Relaxed surfaces of BaZn2Pd2 (I4/mmm)

Miller indices refer to the conventional cell with roughly a = 4.5 Å, c = 10.6 Å. A slab's termination, or an adsorbate's site, needn't be the most stable one. Unless it was free, the lattice is the bulk crystal's, which may come from another functional.

A (103) slab (3 Ba, 6 Pd and 6 Zn atoms), relaxed in RPBE:
15
Lattice="4.537 0 0 -2.2685 8.7695 0 0 0 22.9535" pbc="T T F"
Zn 2.265 1.603 8.07
Pd 0.004 7.822 8.492
Ba 2.273 5.208 8.605
Pd -0.003 2.566 8.971
Zn 2.272 8.738 9.241
Zn -0.005 6.919 10.861
Pd 0.002 4.335 11.128
Ba 2.268 1.728 11.477
Pd 2.266 7.89 11.825
Zn 2.273 5.305 12.092
Zn -0.004 3.486 13.712
Pd 0.003 0.89 13.982
Ba -0.004 7.017 14.349
Pd 2.265 4.403 14.461
Zn 2.272 1.852 14.883

A (103) slab with H added as an adsorbate (6 Ba, 1 H, 12 Pd and 12 Zn atoms), relaxed in RPBE with the first 16 atoms held:
31
Lattice="2.2685 8.7695 0 -9.074 0 0 0 0 22.9535" pbc="T T F"
Zn -6.809 1.603 6.82
Zn -2.272 1.603 6.82
Pd -4.533 7.822 7.242
Pd 0.004 7.822 7.242
Ba -6.801 5.208 7.355
Ba -2.264 5.208 7.355
Pd -4.54 2.566 7.721
Pd -0.003 2.566 7.721
Zn -6.802 8.738 7.991
Zn -2.265 8.738 7.991
Zn -4.542 6.919 9.611
Zn -0.005 6.919 9.611
Pd -4.535 4.335 9.878
Pd 0.002 4.335 9.878
Ba -6.805 1.728 10.227
Ba -2.268 1.728 10.227
Pd -6.808 7.915 10.586
Pd -2.272 7.872 10.583
Zn -6.812 5.349 10.793
Zn -2.266 5.274 10.862
Zn -4.47 3.466 12.432
Zn -0.06 3.458 12.436
Pd -4.553 0.889 12.722
Pd -0.006 0.879 12.753
Pd -6.802 4.322 13.094
Ba -4.5 7.005 13.16
Ba -0.037 7.01 13.17
Pd -2.266 4.476 13.318
Zn -2.279 1.896 13.575
Zn -6.817 1.829 13.669
H -2.266 5.822 14.375

A (103) slab with H added as an adsorbate (6 Ba, 1 H, 12 Pd and 12 Zn atoms), relaxed in RPBE with the first 16 atoms held:
31
Lattice="2.2685 8.7695 0 -9.074 0 0 0 0 22.9535" pbc="T T F"
Zn -6.809 1.603 6.82
Zn -2.272 1.603 6.82
Pd -4.533 7.822 7.242
Pd 0.004 7.822 7.242
Ba -6.801 5.208 7.355
Ba -2.264 5.208 7.355
Pd -4.54 2.566 7.721
Pd -0.003 2.566 7.721
Zn -6.802 8.738 7.991
Zn -2.265 8.738 7.991
Zn -4.542 6.919 9.611
Zn -0.005 6.919 9.611
Pd -4.535 4.335 9.878
Pd 0.002 4.335 9.878
Ba -6.805 1.728 10.227
Ba -2.268 1.728 10.227
Pd -6.808 7.932 10.579
Pd -2.271 7.874 10.559
Zn -2.267 5.303 10.847
Zn -6.807 5.351 10.775
Zn -0.037 3.22 12.406
Zn -4.506 3.377 12.466
Pd -4.539 0.785 12.738
Pd -6.845 4.205 13.028
Pd -0.008 0.711 13.064
Ba -4.61 6.902 13.134
Ba 0.062 6.921 13.146
Pd -2.233 4.281 13.172
Zn -6.772 1.73 13.701
Zn -2.308 1.76 13.686
H -6.796 8.197 14.203

A (103) slab (6 Ba, 12 Pd and 12 Zn atoms), relaxed in RPBE with the first 16 atoms held:
30
Lattice="2.2685 8.7695 0 -9.074 0 0 0 0 22.9535" pbc="T T F"
Zn -6.809 1.603 6.82
Zn -2.272 1.603 6.82
Pd -4.533 7.822 7.242
Pd 0.004 7.822 7.242
Ba -6.801 5.208 7.355
Ba -2.264 5.208 7.355
Pd -4.54 2.566 7.721
Pd -0.003 2.566 7.721
Zn -6.802 8.738 7.991
Zn -2.265 8.738 7.991
Zn -4.542 6.919 9.611
Zn -0.005 6.919 9.611
Pd -4.535 4.335 9.878
Pd 0.002 4.335 9.878
Ba -6.805 1.728 10.227
Ba -2.268 1.728 10.227
Pd -6.809 7.896 10.577
Pd -2.273 7.892 10.576
Zn -6.808 5.311 10.838
Zn -2.271 5.31 10.847
Zn -4.532 3.482 12.462
Zn -0.002 3.483 12.462
Pd -4.55 0.89 12.731
Pd -0.009 0.891 12.733
Ba -4.543 7.012 13.099
Ba -0.008 7.021 13.097
Pd -6.805 4.401 13.211
Pd -2.267 4.404 13.223
Zn -2.282 1.857 13.645
Zn -6.816 1.857 13.657
